Relaxed structures: LaNiAl4Ge2

Biaxial strain was applied to LaNiAl4Ge2 in the (0001) plane. Positive strain is tensile. Indices refer to the conventional cell of the ordered crystal (R-3m). The atoms and the rest of the lattice relaxed, so that the only stress is the imposed one.

LaNiAl4Ge2 (R-3m), relaxed in HSE06:
{"group": "R-3m", "cell": {"a": 4.125, "c": 31.692}, "sites": [["Al", "6c", 0, 0, 0.1879], ["Al", "6c", 0, 0, 0.4247], ["Ge", "6c", 0, 0, 0.2727], ["La", "3a", 0, 0, 0], ["Ni", "3b", 0, 0, 0.5]]}

LaNiAl4Ge2 (R-3m), relaxed in HISS+SOC:
{"group": "R-3m", "cell": {"a": 4.113, "c": 31.646}, "sites": [["Al", "6c", 0, 0, 0.1878], ["Al", "6c", 0, 0, 0.4249], ["Ge", "6c", 0, 0, 0.2723], ["La", "3a", 0, 0, 0], ["Ni", "3b", 0, 0, 0.5]]}

LaNiAl4Ge2 (R-3m), -2% biaxial strain in the (0001) plane, relaxed in r2SCAN:
{"group": "R-3m", "cell": {"a": 4.04, "c": 32.123}, "sites": [["Al", "6c", 0, 0, 0.1888], ["Al", "6c", 0, 0, 0.4254], ["Ge", "6c", 0, 0, 0.2721], ["La", "3a", 0, 0, 0], ["Ni", "3b", 0, 0, 0.5]]}

LaNiAl4Ge2 (R-3m), -2% biaxial strain in the (0001) plane, relaxed in PBEsol:
{"group": "R-3m", "cell": {"a": 4.026, "c": 31.875}, "sites": [["Al", "6c", 0, 0, 0.1891], ["Al", "6c", 0, 0, 0.4248], ["Ge", "6c", 0, 0, 0.2731], ["La", "3a", 0, 0, 0], ["Ni", "3b", 0, 0, 0.5]]}

LaNiAl4Ge2 (R-3m), -2% biaxial strain in the (0001) plane, relaxed in r2SCAN+rVV10:
{"group": "R-3m", "cell": {"a": 4.031, "c": 32.04}, "sites": [["Al", "6c", 0, 0, 0.1889], ["Al", "6c", 0, 0, 0.4253], ["Ge", "6c", 0, 0, 0.2722], ["La", "3a", 0, 0, 0], ["Ni", "3b", 0, 0, 0.5]]}

LaNiAl4Ge2 (R-3m), -2% biaxial strain in the (0001) plane, relaxed in HSE06:
{"group": "R-3m", "cell": {"a": 4.043, "c": 32.03}, "sites": [["Al", "6c", 0, 0, 0.1887], ["Al", "6c", 0, 0, 0.4252], ["Ge", "6c", 0, 0, 0.2724], ["La", "3a", 0, 0, 0], ["Ni", "3b", 0, 0, 0.5]]}

LaNiAl4Ge2 (R-3m), -2% biaxial strain in the (0001) plane, relaxed in HISS+SOC:
{"group": "R-3m", "cell": {"a": 4.03, "c": 31.971}, "sites": [["Al", "6c", 0, 0, 0.1886], ["Al", "6c", 0, 0, 0.4254], ["Ge", "6c", 0, 0, 0.2721], ["La", "3a", 0, 0, 0], ["Ni", "3b", 0, 0, 0.5]]}

LaNiAl4Ge2 (R-3m), -1% biaxial strain in the (0001) plane, relaxed in r2SCAN:
{"group": "R-3m", "cell": {"a": 4.081, "c": 31.949}, "sites": [["Al", "6c", 0, 0, 0.1884], ["Al", "6c", 0, 0, 0.4252], ["Ge", "6c", 0, 0, 0.2722], ["La", "3a", 0, 0, 0], ["Ni", "3b", 0, 0, 0.5]]}

LaNiAl4Ge2 (R-3m), -1% biaxial strain in the (0001) plane, relaxed in PBEsol:
{"group": "R-3m", "cell": {"a": 4.067, "c": 31.672}, "sites": [["Al", "6c", 0, 0, 0.1887], ["Al", "6c", 0, 0, 0.4245], ["Ge", "6c", 0, 0, 0.2732], ["La", "3a", 0, 0, 0], ["Ni", "3b", 0, 0, 0.5]]}

LaNiAl4Ge2 (R-3m), -1% biaxial strain in the (0001) plane, relaxed in r2SCAN+rVV10:
{"group": "R-3m", "cell": {"a": 4.072, "c": 31.861}, "sites": [["Al", "6c", 0, 0, 0.1885], ["Al", "6c", 0, 0, 0.4251], ["Ge", "6c", 0, 0, 0.2724], ["La", "3a", 0, 0, 0], ["Ni", "3b", 0, 0, 0.5]]}

LaNiAl4Ge2 (R-3m), -1% biaxial strain in the (0001) plane, relaxed in HSE06:
{"group": "R-3m", "cell": {"a": 4.084, "c": 31.857}, "sites": [["Al", "6c", 0, 0, 0.1883], ["Al", "6c", 0, 0, 0.425], ["Ge", "6c", 0, 0, 0.2725], ["La", "3a", 0, 0, 0], ["Ni", "3b", 0, 0, 0.5]]}

LaNiAl4Ge2 (R-3m), -1% biaxial strain in the (0001) plane, relaxed in HISS+SOC:
{"group": "R-3m", "cell": {"a": 4.071, "c": 31.804}, "sites": [["Al", "6c", 0, 0, 0.1882], ["Al", "6c", 0, 0, 0.4251], ["Ge", "6c", 0, 0, 0.2722], ["La", "3a", 0, 0, 0], ["Ni", "3b", 0, 0, 0.5]]}

LaNiAl4Ge2 (R-3m), +1% biaxial strain in the (0001) plane, relaxed in r2SCAN:
{"group": "R-3m", "cell": {"a": 4.163, "c": 31.604}, "sites": [["Al", "6c", 0, 0, 0.1875], ["Al", "6c", 0, 0, 0.4247], ["Ge", "6c", 0, 0, 0.2725], ["La", "3a", 0, 0, 0], ["Ni", "3b", 0, 0, 0.5]]}

LaNiAl4Ge2 (R-3m), +1% biaxial strain in the (0001) plane, relaxed in PBEsol:
{"group": "R-3m", "cell": {"a": 4.15, "c": 31.27}, "sites": [["Al", "6c", 0, 0, 0.1877], ["Al", "6c", 0, 0, 0.4239], ["Ge", "6c", 0, 0, 0.2736], ["La", "3a", 0, 0, 0], ["Ni", "3b", 0, 0, 0.5]]}

LaNiAl4Ge2 (R-3m), +1% biaxial strain in the (0001) plane, relaxed in r2SCAN+rVV10:
{"group": "R-3m", "cell": {"a": 4.154, "c": 31.508}, "sites": [["Al", "6c", 0, 0, 0.1876], ["Al", "6c", 0, 0, 0.4246], ["Ge", "6c", 0, 0, 0.2727], ["La", "3a", 0, 0, 0], ["Ni", "3b", 0, 0, 0.5]]}

LaNiAl4Ge2 (R-3m), +1% biaxial strain in the (0001) plane, relaxed in HSE06:
{"group": "R-3m", "cell": {"a": 4.166, "c": 31.522}, "sites": [["Al", "6c", 0, 0, 0.1874], ["Al", "6c", 0, 0, 0.4244], ["Ge", "6c", 0, 0, 0.2728], ["La", "3a", 0, 0, 0], ["Ni", "3b", 0, 0, 0.5]]}

LaNiAl4Ge2 (R-3m), +1% biaxial strain in the (0001) plane, relaxed in HISS+SOC:
{"group": "R-3m", "cell": {"a": 4.154, "c": 31.482}, "sites": [["Al", "6c", 0, 0, 0.1874], ["Al", "6c", 0, 0, 0.4246], ["Ge", "6c", 0, 0, 0.2724], ["La", "3a", 0, 0, 0], ["Ni", "3b", 0, 0, 0.5]]}

LaNiAl4Ge2 (R-3m), +2% biaxial strain in the (0001) plane, relaxed in r2SCAN:
{"group": "R-3m", "cell": {"a": 4.205, "c": 31.439}, "sites": [["Al", "6c", 0, 0, 0.1871], ["Al", "6c", 0, 0, 0.4245], ["Ge", "6c", 0, 0, 0.2727], ["La", "3a", 0, 0, 0], ["Ni", "3b", 0, 0, 0.5]]}

LaNiAl4Ge2 (R-3m), +2% biaxial strain in the (0001) plane, relaxed in PBEsol:
{"group": "R-3m", "cell": {"a": 4.191, "c": 31.075}, "sites": [["Al", "6c", 0, 0, 0.1872], ["Al", "6c", 0, 0, 0.4235], ["Ge", "6c", 0, 0, 0.2738], ["La", "3a", 0, 0, 0], ["Ni", "3b", 0, 0, 0.5]]}

LaNiAl4Ge2 (R-3m), +2% biaxial strain in the (0001) plane, relaxed in r2SCAN+rVV10:
{"group": "R-3m", "cell": {"a": 4.195, "c": 31.338}, "sites": [["Al", "6c", 0, 0, 0.1872], ["Al", "6c", 0, 0, 0.4243], ["Ge", "6c", 0, 0, 0.2729], ["La", "3a", 0, 0, 0], ["Ni", "3b", 0, 0, 0.5]]}

LaNiAl4Ge2 (R-3m), +2% biaxial strain in the (0001) plane, relaxed in HSE06:
{"group": "R-3m", "cell": {"a": 4.208, "c": 31.348}, "sites": [["Al", "6c", 0, 0, 0.187], ["Al", "6c", 0, 0, 0.4241], ["Ge", "6c", 0, 0, 0.2729], ["La", "3a", 0, 0, 0], ["Ni", "3b", 0, 0, 0.5]]}

LaNiAl4Ge2 (R-3m), +2% biaxial strain in the (0001) plane, relaxed in HISS+SOC:
{"group": "R-3m", "cell": {"a": 4.195, "c": 31.316}, "sites": [["Al", "6c", 0, 0, 0.187], ["Al", "6c", 0, 0, 0.4243], ["Ge", "6c", 0, 0, 0.2726], ["La", "3a", 0, 0, 0], ["Ni", "3b", 0, 0, 0.5]]}

LaNiAl4Ge2 (R-3m), +2% biaxial strain in the (0001) plane, other dimensions held, relaxed in r2SCAN:
{"group": "R-3m", "cell": {"a": 4.205, "c": 31.776}, "sites": [["Al", "6c", 0, 0, 0.1873], ["Al", "6c", 0, 0, 0.4248], ["Ge", "6c", 0, 0, 0.2725], ["La", "3a", 0, 0, 0], ["Ni", "3b", 0, 0, 0.5]]}

LaNiAl4Ge2 (R-3m), +2% biaxial strain in the (0001) plane, other dimensions held, relaxed in PBEsol:
{"group": "R-3m", "cell": {"a": 4.191, "c": 31.468}, "sites": [["Al", "6c", 0, 0, 0.1874], ["Al", "6c", 0, 0, 0.424], ["Ge", "6c", 0, 0, 0.2735], ["La", "3a", 0, 0, 0], ["Ni", "3b", 0, 0, 0.5]]}

LaNiAl4Ge2 (R-3m), +2% biaxial strain in the (0001) plane, other dimensions held, relaxed in r2SCAN+rVV10:
{"group": "R-3m", "cell": {"a": 4.195, "c": 31.681}, "sites": [["Al", "6c", 0, 0, 0.1873], ["Al", "6c", 0, 0, 0.4247], ["Ge", "6c", 0, 0, 0.2726], ["La", "3a", 0, 0, 0], ["Ni", "3b", 0, 0, 0.5]]}

LaNiAl4Ge2 (R-3m), +2% biaxial strain in the (0001) plane, other dimensions held, relaxed in HSE06:
{"group": "R-3m", "cell": {"a": 4.208, "c": 31.693}, "sites": [["Al", "6c", 0, 0, 0.1872], ["Al", "6c", 0, 0, 0.4245], ["Ge", "6c", 0, 0, 0.2727], ["La", "3a", 0, 0, 0], ["Ni", "3b", 0, 0, 0.5]]}

LaNiAl4Ge2 (R-3m), +2% biaxial strain in the (0001) plane, other dimensions held, relaxed in HISS+SOC:
{"group": "R-3m", "cell": {"a": 4.195, "c": 31.648}, "sites": [["Al", "6c", 0, 0, 0.1872], ["Al", "6c", 0, 0, 0.4247], ["Ge", "6c", 0, 0, 0.2723], ["La", "3a", 0, 0, 0], ["Ni", "3b", 0, 0, 0.5]]}
